Relaxed structures: P4/mmm TiAlN2(001) [rock salt (100)] on F-43m ScAuSn(100)

5 cells of TiAlN2(001) on 2 of ScAuSn(100), with [2-10] along [001]; the film is strained by −1.3% and −1.3% in the plane and +1.3% along its normal. The learned potential PET-MAD placed the film on the substrate, for up to three pairs of terminations. DFT then relaxed up to 6 Å on each side of the interface, with the rest of the substrate held and the rest of the film rigid, and the same atoms of each slab alone.

The interface (15 Al, 14 Au, 30 N, 14 Sc, 14 Sn and 15 Ti atoms), relaxed in r2SCAN+rVV10:
102
Lattice="4.5607 4.5607 0 -4.5607 4.5607 0 0 0 48" pbc="T T F"
Au -0.004 2.28 6.848
Sn -2.1 6.84 7.874
Sn 2.099 6.841 7.878
Sc 0.003 4.72 8.103
Sc 0.002 8.961 8.098
Au -2.282 4.561 9.63
Au 2.282 4.559 9.632
Sc -2.28 2.28 11.215
Sn 0.001 4.565 11.247
Sc -2.279 6.84 11.216
Sn 0.001 9.117 11.246
Au 0 2.28 12.832
Au 0 6.841 12.832
Sc 0 0 14.444
Sn -2.28 2.28 14.444
Sn 2.28 2.28 14.444
Sc 0 4.561 14.444
Au -2.28 4.561 16.057
Au 2.28 4.561 16.057
Sn 0 0 17.669
Sc -2.28 2.28 17.669
Sc 2.28 2.28 17.669
Sn 0 4.561 17.669
Au 0 2.28 19.282
Au 0 6.841 19.282
Sc 0 0 20.894
Sn -2.28 2.28 20.894
Sn 2.28 2.28 20.894
Sc 0 4.561 20.894
Au -2.28 4.561 22.507
Au 2.28 4.561 22.507
Sc 2.286 2.286 24.134
Sn -4.551 4.555 24.103
Sn -0.01 4.562 24.102
Sc 2.272 6.833 24.134
Au -0.001 2.278 25.696
Au -0.002 6.839 25.731
Sc 0.145 4.521 27.291
Sc 4.409 4.593 27.292
Sn 2.278 2.418 27.424
Sn 2.278 6.694 27.421
Au -2.284 4.555 28.508
Ti 2.275 4.551 29.947
Ti 1.371 1.852 30.46
Ti -1.381 2.69 30.459
Ti -0.433 5.46 30.458
Ti 0.423 8.203 30.457
N -0.475 0.908 30.56
N 0.465 3.634 30.562
N 1.364 6.366 30.599
N -1.374 7.298 30.6
N -2.285 4.551 30.748
Al -0.5 0.889 32.567
N 1.355 1.827 32.649
N -1.365 2.715 32.649
Al 0.489 3.653 32.567
Al 1.377 6.337 32.574
Al -1.387 7.327 32.574
Al -2.286 4.551 32.659
N 2.275 4.551 32.698
N -0.442 5.458 32.651
N 0.432 8.206 32.651
Ti 1.357 1.829 34.748
Ti -1.368 2.713 34.748
N -0.458 0.9 34.793
N 0.448 3.642 34.793
N -2.286 4.551 34.759
Ti 2.275 4.551 34.762
Ti -0.448 5.466 34.751
N 1.365 6.381 34.788
N -1.376 7.282 34.787
Ti 0.437 8.197 34.751
Al -0.461 0.902 36.878
N 1.363 1.815 36.878
N -1.374 2.727 36.878
Al 0.451 3.639 36.878
Al -2.286 4.551 36.878
N 2.275 4.551 36.878
N -0.461 5.463 36.878
Al 1.363 6.375 36.878
Al -1.374 7.287 36.878
N 0.451 8.2 36.878
N -0.461 0.902 38.979
Ti 1.363 1.814 38.983
Ti -1.373 2.726 38.983
N 0.451 3.638 38.979
N -2.286 4.551 38.979
Ti 2.275 4.551 38.983
Ti -0.461 5.463 38.983
N 1.363 6.375 38.979
N -1.374 7.287 38.979
Ti 0.451 8.199 38.983
Al -0.462 0.905 41.079
Al 0.451 3.642 41.079
Al -2.286 4.554 41.079
Al 1.363 6.378 41.079
Al -1.374 7.29 41.079
N 1.358 1.816 41.164
N -1.378 2.728 41.164
N 2.27 4.553 41.164
N -0.466 5.465 41.164
N 0.446 8.201 41.164

The slab of F-43m ScAuSn(100) alone (14 Au, 14 Sc and 14 Sn atoms), relaxed in r2SCAN+rVV10:
42
Lattice="4.5607 4.5607 0 -4.5607 4.5607 0 0 0 35.84" pbc="T T F"
Au -0.004 2.28 7.091
Sn -2.1 6.84 8.118
Sn 2.099 6.841 8.121
Sc 0.003 4.72 8.346
Sc 0.002 8.961 8.342
Au -2.282 4.561 9.874
Au 2.282 4.559 9.875
Sc -2.28 2.28 11.459
Sn 0.001 4.565 11.49
Sc -2.279 6.84 11.459
Sn 0.001 9.117 11.49
Au 0 2.28 13.075
Au 0 6.841 13.075
Sc 0 0 14.688
Sn -2.28 2.28 14.688
Sn 2.28 2.28 14.688
Sc 0 4.561 14.688
Au -2.28 4.561 16.3
Au 2.28 4.561 16.3
Sn 0 0 17.913
Sc -2.28 2.28 17.913
Sc 2.28 2.28 17.913
Sn 0 4.561 17.913
Au 0 2.28 19.525
Au 0 6.841 19.525
Sc 0 0 21.138
Sn -2.28 2.28 21.138
Sn 2.28 2.28 21.138
Sc 0 4.561 21.138
Au -2.28 4.561 22.75
Au 2.28 4.561 22.75
Sn -0.001 0 24.344
Sn 0.001 4.561 24.344
Sc -2.28 2.282 24.37
Sc -2.28 6.84 24.369
Au 0.001 2.28 25.941
Au 0 6.841 25.94
Sc 0.195 4.561 27.514
Sc 4.367 4.561 27.514
Sn 2.281 2.445 27.676
Sn 2.281 6.677 27.675
Au -2.28 4.561 28.719

The strained slab of P4/mmm TiAlN2(001) [rock salt (100)] alone (15 Al, 30 N and 15 Ti atoms), relaxed in r2SCAN+rVV10:
60
Lattice="4.5607 4.5607 0 -4.5607 4.5607 0 0 0 24" pbc="T T F"
N -0.466 0.895 6.675
Ti 1.359 1.807 6.731
Ti -1.378 2.719 6.731
N 0.447 3.631 6.675
N -2.29 4.543 6.675
Ti 2.271 4.543 6.731
Ti -0.465 5.455 6.731
N 1.359 6.368 6.675
N -1.378 7.28 6.675
Ti 0.447 8.192 6.731
Al -0.466 0.895 8.786
N 1.359 1.807 8.774
N -1.377 2.719 8.774
Al 0.447 3.631 8.786
Al -2.29 4.543 8.786
N 2.271 4.543 8.774
N -0.466 5.455 8.774
Al 1.359 6.368 8.786
Al -1.378 7.28 8.786
N 0.446 8.192 8.774
N -0.466 0.895 10.885
Ti 1.359 1.807 10.893
Ti -1.378 2.719 10.893
N 0.446 3.631 10.885
N -2.29 4.543 10.885
Ti 2.271 4.543 10.893
Ti -0.465 5.455 10.893
N 1.359 6.368 10.885
N -1.378 7.28 10.885
Ti 0.446 8.192 10.893
Al -0.466 0.895 12.999
N 1.359 1.807 12.999
N -1.378 2.719 12.999
Al 0.447 3.631 12.999
Al -2.29 4.543 12.999
N 2.271 4.543 12.999
N -0.465 5.455 12.999
Al 1.359 6.368 12.999
Al -1.378 7.28 12.999
N 0.447 8.192 12.999
N -0.465 0.894 15.101
Ti 1.359 1.807 15.104
Ti -1.377 2.719 15.104
N 0.447 3.631 15.101
N -2.29 4.543 15.101
Ti 2.271 4.543 15.104
Ti -0.465 5.455 15.104
N 1.359 6.367 15.101
N -1.378 7.279 15.101
Ti 0.447 8.192 15.104
Al -0.466 0.897 17.2
Al 0.446 3.634 17.2
Al -2.29 4.546 17.2
Al 1.359 6.37 17.2
Al -1.378 7.282 17.2
N 1.354 1.808 17.285
N -1.383 2.721 17.285
N 2.266 4.545 17.285
N -0.47 5.457 17.285
N 0.442 8.194 17.285

The interface (15 Al, 14 Au, 30 N, 14 Sc, 14 Sn and 15 Ti atoms), relaxed in r2SCAN+rVV10:
102
Lattice="4.5607 4.5607 0 -4.5607 4.5607 0 0 0 48" pbc="T T F"
Au -0.004 2.28 6.899
Sn -2.1 6.84 7.925
Sn 2.099 6.841 7.929
Sc 0.002 8.961 8.149
Sc 0.003 4.72 8.154
Au -2.282 4.561 9.681
Au 2.282 4.559 9.682
Sc -2.28 2.28 11.266
Sn 0.001 4.565 11.298
Sc -2.279 6.84 11.266
Sn 0.001 9.117 11.297
Au 0 2.28 12.883
Au 0 6.841 12.883
Sc 0 0 14.495
Sn -2.28 2.28 14.495
Sn 2.28 2.28 14.495
Sc 0 4.561 14.495
Au -2.28 4.561 16.108
Au 2.28 4.561 16.108
Sn 0 0 17.72
Sc -2.28 2.28 17.72
Sc 2.28 2.28 17.72
Sn 0 4.561 17.72
Au 0 2.28 19.333
Au 0 6.841 19.333
Sc 0 0 20.945
Sn -2.28 2.28 20.945
Sn 2.28 2.28 20.945
Sc 0 4.561 20.945
Au -2.28 4.561 22.558
Au 2.28 4.561 22.558
Sc 2.286 2.288 24.16
Sn -4.554 4.566 24.157
Sn -0.008 4.565 24.153
Sc 2.266 6.834 24.176
Au 0.026 2.269 25.722
Au -0.055 6.872 25.778
Sc 0.211 4.558 27.298
Sn 2.312 6.689 27.331
Sn 2.228 2.388 27.446
Sc 4.301 4.576 27.432
Au -2.256 4.525 28.425
Al -1.627 1.861 30.265
Al 2.066 3.658 30.345
Al -0.636 4.608 30.416
N 3.87 4.58 30.51
Al -3.439 5.536 30.513
N 0.222 2.749 30.596
N 1.146 5.497 30.585
N -2.557 3.618 30.703
N -1.574 6.47 30.707
Al 0.218 7.318 30.684
Ti 0.212 2.769 32.674
Ti -2.493 3.669 32.697
Ti 3.846 4.618 32.695
N -3.433 5.5 32.748
Ti 1.157 5.478 32.704
Ti -1.621 6.424 32.702
N -1.603 1.854 32.821
N 2.042 3.68 32.808
N -0.685 4.596 32.779
N 0.22 7.327 32.766
Al 2.041 3.677 34.848
Al -0.69 4.591 34.843
Al -3.431 5.503 34.842
Al 0.22 7.328 34.833
Al -1.601 1.857 34.85
N 0.221 2.764 34.873
N -2.52 3.684 34.874
N 3.875 4.589 34.862
N 1.129 5.506 34.873
N -1.604 6.414 34.878
N -1.604 1.855 36.979
Ti 0.22 2.767 36.979
Ti -2.516 3.679 36.979
N 2.044 3.679 36.979
N -0.692 4.591 36.979
Ti 3.869 4.591 36.979
N -3.429 5.503 36.979
Ti 1.132 5.503 36.979
Ti -1.604 6.415 36.979
N 0.22 7.327 36.979
Al -1.604 1.856 39.075
N 0.218 2.768 39.075
N -2.518 3.68 39.075
Al 2.045 3.68 39.075
Al -0.692 4.592 39.075
N 3.867 4.593 39.075
Al -3.428 5.505 39.075
N 1.131 5.505 39.075
N -1.606 6.417 39.075
Al 0.221 7.329 39.075
Ti 0.219 2.768 41.101
Ti -2.518 3.68 41.101
Ti 3.867 4.592 41.101
Ti 1.131 5.504 41.101
Ti -1.606 6.416 41.101
N -1.606 1.856 41.161
N 2.043 3.68 41.161
N -0.693 4.592 41.161
N -3.43 5.504 41.161
N 0.219 7.329 41.161

The strained slab of P4/mmm TiAlN2(001) [rock salt (100)] alone (15 Al, 30 N and 15 Ti atoms), relaxed in r2SCAN+rVV10:
60
Lattice="4.5607 4.5607 0 -4.5607 4.5607 0 0 0 24" pbc="T T F"
N 0.221 2.77 6.686
N -2.515 3.682 6.687
N 3.87 4.593 6.686
N 1.133 5.506 6.686
N -1.602 6.418 6.686
Al -1.603 1.857 6.792
Al 2.046 3.681 6.792
Al -0.691 4.594 6.792
Al -3.427 5.506 6.792
Al 0.222 7.33 6.792
N -1.603 1.857 8.864
Ti 0.222 2.769 8.866
Ti -2.515 3.682 8.866
N 2.046 3.682 8.864
N -0.691 4.594 8.864
Ti 3.87 4.594 8.866
N -3.427 5.506 8.864
Ti 1.134 5.506 8.866
Ti -1.603 6.418 8.866
N 0.222 7.33 8.864
Al -1.603 1.857 10.979
N 0.222 2.769 10.992
N -2.515 3.681 10.992
Al 2.046 3.681 10.979
Al -0.69 4.593 10.979
N 3.87 4.594 10.992
Al -3.427 5.506 10.979
N 1.134 5.506 10.992
N -1.603 6.418 10.992
Al 0.222 7.33 10.979
N -1.603 1.857 13.101
Ti 0.222 2.769 13.101
Ti -2.515 3.681 13.101
N 2.046 3.681 13.101
N -0.69 4.593 13.101
Ti 3.87 4.593 13.101
N -3.427 5.505 13.101
Ti 1.134 5.505 13.101
Ti -1.603 6.418 13.101
N 0.222 7.33 13.101
Al -1.602 1.858 15.197
N 0.22 2.771 15.197
N -2.516 3.683 15.197
Al 2.047 3.683 15.197
Al -0.69 4.595 15.197
N 3.869 4.595 15.197
Al -3.426 5.507 15.197
N 1.132 5.507 15.197
N -1.604 6.419 15.197
Al 0.222 7.331 15.197
Ti 0.22 2.77 17.223
Ti -2.516 3.682 17.223
Ti 3.869 4.594 17.223
Ti 1.133 5.506 17.223
Ti -1.604 6.418 17.223
N -1.604 1.858 17.283
N 2.045 3.682 17.283
N -0.692 4.595 17.283
N -3.428 5.507 17.283
N 0.22 7.331 17.283
